Relaxed surfaces of HfNi (Pnma)

Miller indices refer to the conventional cell with roughly a = 12.3 Å, b = 4.1 Å, c = 5.1 Å. A slab's termination, or an adsorbate's site, needn't be the most stable one. Unless it was free, the lattice is the bulk crystal's, which may come from another functional.

A (101) slab (24 Hf and 24 Ni atoms), relaxed in r2SCAN:
48
Lattice="4.0848 0 0 0 13.2098 0 0 0 27.8809" pbc="T T F"
Hf 1.021 5.021 7.805
Ni 1.021 9.205 7.788
Hf 1.021 1.875 7.866
Hf 1.021 11.884 8.113
Ni 3.064 3.52 8.259
Ni 3.064 0.306 8.45
Hf 3.064 7.678 8.361
Ni 3.064 10.345 8.695
Ni 1.021 6.825 9.716
Ni 1.021 3.582 9.866
Ni 1.021 0.421 10.032
Hf 1.021 9.455 10.241
Hf 3.064 5.262 10.377
Hf 3.064 2.057 10.506
Hf 3.064 12.046 10.697
Ni 3.064 7.871 10.968
Ni 1.021 11.284 12.214
Hf 1.021 7.15 12.475
Hf 1.021 3.909 12.588
Hf 1.021 0.704 12.723
Ni 3.064 5.573 13.049
Hf 3.064 9.71 12.968
Ni 3.064 2.344 13.205
Ni 3.064 12.355 13.38
Ni 1.021 8.88 14.501
Ni 1.021 5.682 14.676
Ni 1.021 2.452 14.832
Hf 1.021 11.525 14.913
Hf 3.064 7.321 15.157
Hf 3.064 4.116 15.293
Hf 3.064 0.875 15.406
Ni 3.064 9.951 15.667
Ni 1.021 0.155 16.912
Hf 1.021 9.189 17.184
Hf 1.021 5.968 17.374
Hf 1.021 2.763 17.504
Hf 3.064 11.781 17.64
Ni 3.064 7.604 17.849
Ni 3.064 4.443 18.014
Ni 3.064 1.201 18.165
Ni 1.021 10.89 19.186
Ni 1.021 7.719 19.431
Hf 1.021 0.348 19.52
Ni 1.021 4.505 19.622
Hf 3.064 9.351 19.768
Hf 3.064 6.15 20.014
Hf 3.064 3.004 20.076
Ni 3.064 12.03 20.093

A (410) slab (40 Hf and 40 Ni atoms), relaxed in r2SCAN:
80
Lattice="5.1481 0 0 0 20.3707 0 0 0 25.5858" pbc="T T F"
Ni 2.307 0.56 7.722
Hf 2.308 3.208 7.708
Ni 1.253 5.663 7.74
Hf 1.278 8.299 7.704
Ni 0.267 10.745 7.722
Hf 0.266 13.394 7.708
Ni 1.321 15.848 7.74
Hf 1.296 18.484 7.704
Hf 4.938 1.043 8.228
Hf 2.784 11.229 8.228
Ni 4.886 3.669 8.296
Hf 3.804 6.123 8.259
Ni 3.837 8.779 8.304
Ni 2.836 13.855 8.296
Hf 3.918 16.308 8.259
Ni 3.885 18.964 8.304
Ni 1.308 2.368 9.882
Ni 0.248 7.458 9.867
Ni 1.267 12.553 9.882
Ni 2.327 17.643 9.867
Hf 1.286 5.017 10.142
Hf 0.22 10.114 10.132
Hf 1.288 15.202 10.142
Hf 2.354 20.299 10.132
Hf 3.858 2.936 10.575
Hf 2.779 8.03 10.57
Hf 3.864 13.121 10.575
Hf 4.943 18.216 10.57
Ni 4.901 0.506 10.779
Ni 3.843 5.602 10.801
Ni 2.822 10.691 10.779
Ni 3.879 15.788 10.801
Ni 1.306 9.357 12.438
Ni 1.269 19.543 12.438
Hf 1.297 1.823 12.498
Ni 0.222 4.267 12.458
Hf 0.228 6.929 12.501
Hf 1.277 12.008 12.498
Ni 2.352 14.452 12.458
Hf 2.346 17.114 12.501
Ni 3.88 2.253 13.148
Hf 2.802 4.681 13.084
Ni 2.796 7.343 13.127
Hf 3.871 9.787 13.087
Ni 3.843 12.438 13.148
Hf 4.92 14.867 13.084
Ni 4.926 17.529 13.127
Hf 3.851 19.973 13.087
Ni 0.247 0.919 14.807
Ni 1.269 6.008 14.785
Ni 2.327 11.104 14.807
Ni 1.305 16.193 14.785
Hf 0.205 3.58 15.016
Hf 1.284 8.675 15.011
Hf 2.369 13.765 15.016
Hf 1.29 18.86 15.011
Hf 3.86 6.594 15.444
Hf 3.862 16.779 15.444
Hf 2.794 1.496 15.454
Hf 4.928 11.681 15.454
Ni 2.822 4.153 15.718
Ni 3.882 9.242 15.703
Ni 4.901 14.338 15.718
Ni 3.841 19.428 15.703
Ni 1.263 2.831 17.282
Hf 1.23 5.487 17.327
Ni 2.312 7.941 17.289
Ni 1.311 13.016 17.282
Hf 1.344 15.673 17.327
Ni 0.262 18.126 17.289
Hf 0.21 0.381 17.357
Hf 2.364 10.567 17.357
Ni 3.827 5.947 17.846
Ni 3.895 16.133 17.846
Ni 2.841 0.865 17.864
Hf 3.852 3.311 17.882
Hf 4.882 8.402 17.878
Ni 4.881 11.05 17.864
Hf 3.87 13.497 17.882
Hf 2.84 18.587 17.878

A (001) slab (24 Hf and 24 Ni atoms), relaxed in r2SCAN:
48
Lattice="4.0848 0 0 0 12.1654 0 0 0 30.0546" pbc="T T F"
Hf 3.064 8.716 7.699
Ni 1.021 10.374 7.821
Hf 3.064 5.646 8.61
Ni 1.021 7.313 8.551
Ni 1.021 1.312 8.794
Hf 3.064 11.729 8.754
Ni 1.021 4.289 9.582
Hf 3.064 2.635 9.748
Ni 3.064 7.796 10.064
Hf 1.021 9.534 10.127
Ni 3.064 4.838 11.117
Hf 1.021 6.48 11.125
Hf 1.021 0.457 11.163
Ni 3.064 10.899 11.182
Ni 3.064 1.824 12.248
Hf 1.021 3.498 12.256
Hf 3.064 8.653 12.661
Ni 1.021 10.373 12.674
Hf 3.064 5.643 13.744
Ni 1.021 7.339 13.707
Ni 1.021 1.298 13.764
Hf 3.064 11.742 13.751
Ni 1.021 4.296 14.809
Hf 3.064 2.606 14.853
Ni 3.064 7.869 15.245
Hf 1.021 9.56 15.202
Hf 1.021 0.423 16.304
Ni 3.064 4.827 16.347
Hf 1.021 6.523 16.311
Ni 3.064 10.868 16.291
Ni 3.064 1.792 17.38
Hf 1.021 3.512 17.393
Hf 3.064 8.667 17.798
Ni 1.021 10.342 17.807
Ni 1.021 1.266 18.872
Hf 3.064 5.685 18.93
Ni 1.021 7.327 18.938
Hf 3.064 11.709 18.892
Hf 3.064 2.631 19.928
Ni 1.021 4.37 19.99
Hf 1.021 9.53 20.307
Ni 3.064 7.877 20.472
Hf 1.021 0.436 21.3
Ni 3.064 10.853 21.261
Hf 1.021 6.519 21.445
Ni 3.064 4.853 21.504
Ni 3.064 1.791 22.234
Hf 1.021 3.449 22.355

A (310) slab (32 Hf and 32 Ni atoms), relaxed in r2SCAN:
64
Lattice="5.1481 0 0 0 17.2675 0 0 0 26.8462" pbc="T T F"
Ni 0.233 0.5 7.841
Hf 1.277 15.336 8.059
Hf 2.732 0.923 8.296
Ni 1.252 12.72 8.439
Ni 3.831 15.86 8.533
Hf 2.323 10.302 8.724
Hf 3.798 13.241 8.909
Ni 2.324 7.69 9.138
Ni 4.901 10.829 9.231
Hf 1.328 5.237 9.482
Hf 4.961 8.234 9.547
Ni 1.342 2.624 9.607
Ni 3.912 5.86 10.026
Hf 0.222 0.211 10.228
Hf 3.898 3.245 10.216
Ni 0.237 14.813 10.298
Ni 2.841 0.903 10.812
Hf 1.288 12.441 10.911
Hf 2.771 15.503 10.907
Ni 1.316 9.776 10.99
Ni 3.834 13.132 11.494
Hf 2.358 7.406 11.618
Hf 3.867 10.457 11.597
Ni 2.336 4.789 11.771
Ni 4.909 8.058 12.152
Hf 1.276 2.442 12.27
Hf 4.928 5.385 12.382
Ni 1.32 17.093 12.623
Ni 3.842 2.976 12.822
Hf 0.233 14.691 12.975
Hf 3.88 0.324 13.206
Ni 0.227 12.049 13.309
Ni 2.801 15.175 13.537
Hf 1.306 9.633 13.64
Hf 2.807 12.534 13.871
Ni 1.268 6.981 14.024
Ni 3.894 10.132 14.223
Hf 2.354 4.573 14.464
Hf 3.85 7.515 14.576
Ni 2.335 1.899 14.695
Ni 4.911 5.168 15.076
Hf 4.933 2.551 15.228
Hf 1.293 16.768 15.249
Ni 1.26 14.092 15.352
Ni 3.89 0.182 15.856
Hf 0.197 11.722 15.939
Hf 3.863 14.783 15.935
Ni 0.267 9.054 16.035
Ni 2.811 12.412 16.548
Hf 1.324 6.713 16.631
Hf 2.796 9.746 16.618
Ni 1.338 4.098 16.82
Ni 3.916 7.333 17.239
Hf 2.387 1.723 17.299
Hf 3.902 4.721 17.364
Ni 2.327 16.395 17.615
Ni 4.898 2.267 17.709
Hf 1.224 13.984 17.937
Hf 4.897 16.923 18.123
Ni 1.256 11.365 18.313
Ni 3.827 14.505 18.407
Hf 0.158 9.035 18.55
Hf 3.851 11.889 18.788
Ni 2.807 9.457 19.005
